Relaxed crystal structures

Ni2SnSi (Pmmn), relaxed in r2SCAN:
{"group": "Pmmn", "origin": 2, "cell": {"a": 3.757, "b": 5.032, "c": 6.183}, "sites": [["Ni", "4e", 0.25, 0.0073, 0.2045], ["Sn", "2a", 0.25, 0.25, 0.59], ["Si", "2b", 0.25, 0.75, 0.8985]]}

Ni2SnS2 (Pbcn), relaxed in r2SCAN:
{"group": "Pbcn", "cell": {"a": 7.883, "b": 6.424, "c": 6.199}, "sites": [["Ni", "8d", 0.1063, 0.2803, 0.0643], ["S", "8d", 0.1693, 0.3888, 0.4225], ["Sn", "4c", 0, 0.9365, 0.25]]}

Ni3SnP6 (C2/c), relaxed in r2SCAN:
{"group": "C2/c", "cell": {"a": 23.437, "b": 5.517, "c": 5.569, "beta": 110.64}, "sites": [["Ni", "4c", 0.25, 0.25, 0], ["Ni", "8f", 0.3842, 0.7482, 0.9255], ["P", "8f", 0.2642, 0.3848, 0.6573], ["P", "8f", 0.3648, 0.6184, 0.2619], ["P", "8f", 0.3993, 0.1179, 0.081], ["Sn", "4e", 0, 0.8725, 0.25]]}

Ni3SnP6 (C2/c), relaxed in r2SCAN:
{"group": "C2/c", "cell": {"a": 22.325, "b": 5.55, "c": 5.552, "beta": 106.29}, "sites": [["Ni", "4c", 0.25, 0.25, 0], ["Ni", "8f", 0.3863, 0.7489, 0.8727], ["P", "8f", 0.2641, 0.385, 0.652], ["P", "8f", 0.3672, 0.6176, 0.2179], ["P", "8f", 0.4032, 0.1186, 0.024], ["Sn", "4e", 0, 0.2695, 0.25]]}

Ni3SnP6 (P2/m), relaxed in r2SCAN:
{"group": "P2/m", "cell": {"a": 4.248, "b": 3.526, "c": 10.471, "beta": 107.06}, "sites": [["Ni", "1a", 0, 0, 0], ["Ni", "2n", 0.6831, 0.5, 0.2732], ["P", "2n", 0.7528, 0.5, 0.067], ["P", "2m", 0.3413, 0, 0.2105], ["P", "2m", 0.0257, 0, 0.3425], ["Sn", "1h", 0.5, 0.5, 0.5]]}

Ni3SnP6 (Pmma), relaxed in r2SCAN:
{"group": "Pmma", "cell": {"a": 20.732, "b": 3.518, "c": 4.217}, "sites": [["Ni", "2a", 0, 0, 0], ["Ni", "4j", 0.1316, 0.5, 0.4912], ["P", "4j", 0.0324, 0.5, 0.7054], ["P", "4i", 0.1019, 0, 0.1931], ["P", "4i", 0.166, 0, 0.7843], ["Sn", "2f", 0.25, 0.5, 0.1388]]}

CaNi3P6 (Pmma), relaxed in r2SCAN:
{"group": "Pmma", "cell": {"a": 20.901, "b": 3.593, "c": 4.188}, "sites": [["Ni", "2a", 0, 0, 0], ["Ni", "4j", 0.1283, 0.5, 0.4743], ["P", "4j", 0.0313, 0.5, 0.7042], ["P", "4i", 0.1063, 0, 0.1728], ["P", "4i", 0.1638, 0, 0.7223], ["Ca", "2f", 0.25, 0.5, 0.0408]]}

CaNi3P6 (P2/m), relaxed in r2SCAN:
{"group": "P2/m", "cell": {"a": 4.2, "b": 3.594, "c": 11.029, "beta": 110.23}, "sites": [["Ni", "1a", 0, 0, 0], ["Ni", "2n", 0.7061, 0.5, 0.2579], ["P", "2n", 0.7601, 0.5, 0.0629], ["P", "2m", 0.365, 0, 0.2156], ["P", "2m", 0.0199, 0, 0.332], ["Ca", "1h", 0.5, 0.5, 0.5]]}
